Relaxed crystal structures

Rh2S3 (R-3c), relaxed in r2SCAN:
{"group": "R-3c", "cell": {"a": 5.981, "c": 15.821}, "sites": [["Rh", "12c", 0, 0, 0.1502], ["S", "18e", 0.3002, 0, 0.25]]}

CoRhS3 (R-3), relaxed in r2SCAN:
{"group": "R-3", "cell": {"a": 5.819, "c": 15.51}, "sites": [["Rh", "6c", 0, 0, 0.3511], ["Co", "6c", 0, 0, 0.1523], ["S", "18f", 0.305, 0.0071, 0.2462]]}

Rh2S3 (R-3), relaxed in r2SCAN:
{"group": "R-3", "cell": {"a": 6.055, "c": 16.428}, "sites": [["Rh", "3a", 0, 0, 0], ["Rh", "3b", 0, 0, 0.5], ["Rh", "6c", 0, 0, 0.3181], ["S", "18f", 0.3461, 0.9804, 0.2588]]}

Rh2Se3 (R-3), relaxed in r2SCAN:
{"group": "R-3", "cell": {"a": 6.374, "c": 16.849}, "sites": [["Rh", "3a", 0, 0, 0], ["Rh", "3b", 0, 0, 0.5], ["Rh", "6c", 0, 0, 0.3207], ["Se", "18f", 0.3434, 0.9876, 0.2565]]}

Rh2O3 (Immm), relaxed in r2SCAN:
{"group": "Immm", "cell": {"a": 3.01, "b": 9.383, "c": 4.04}, "sites": [["Rh", "4g", 0, 0.3446, 0], ["O", "2c", 0.5, 0.5, 0], ["O", "4h", 0, 0.2991, 0.5]]}

CoRhO3 (R3c), relaxed in r2SCAN:
{"group": "R3c", "cell": {"a": 4.955, "c": 13.408}, "sites": [["Rh", "6a", 0, 0, 0.35], ["Co", "6a", 0, 0, 0.1526], ["O", "18b", 0.2907, 0.9761, 0.2504]]}

Rh2CCl2 (P-3m1), relaxed in r2SCAN:
{"group": "P-3m1", "cell": {"a": 3.275, "c": 8.754}, "sites": [["C", "1a", 0, 0, 0], ["Rh", "2d", "1/3", "2/3", 0.1118], ["Cl", "2d", "2/3", "1/3", 0.3089]]}
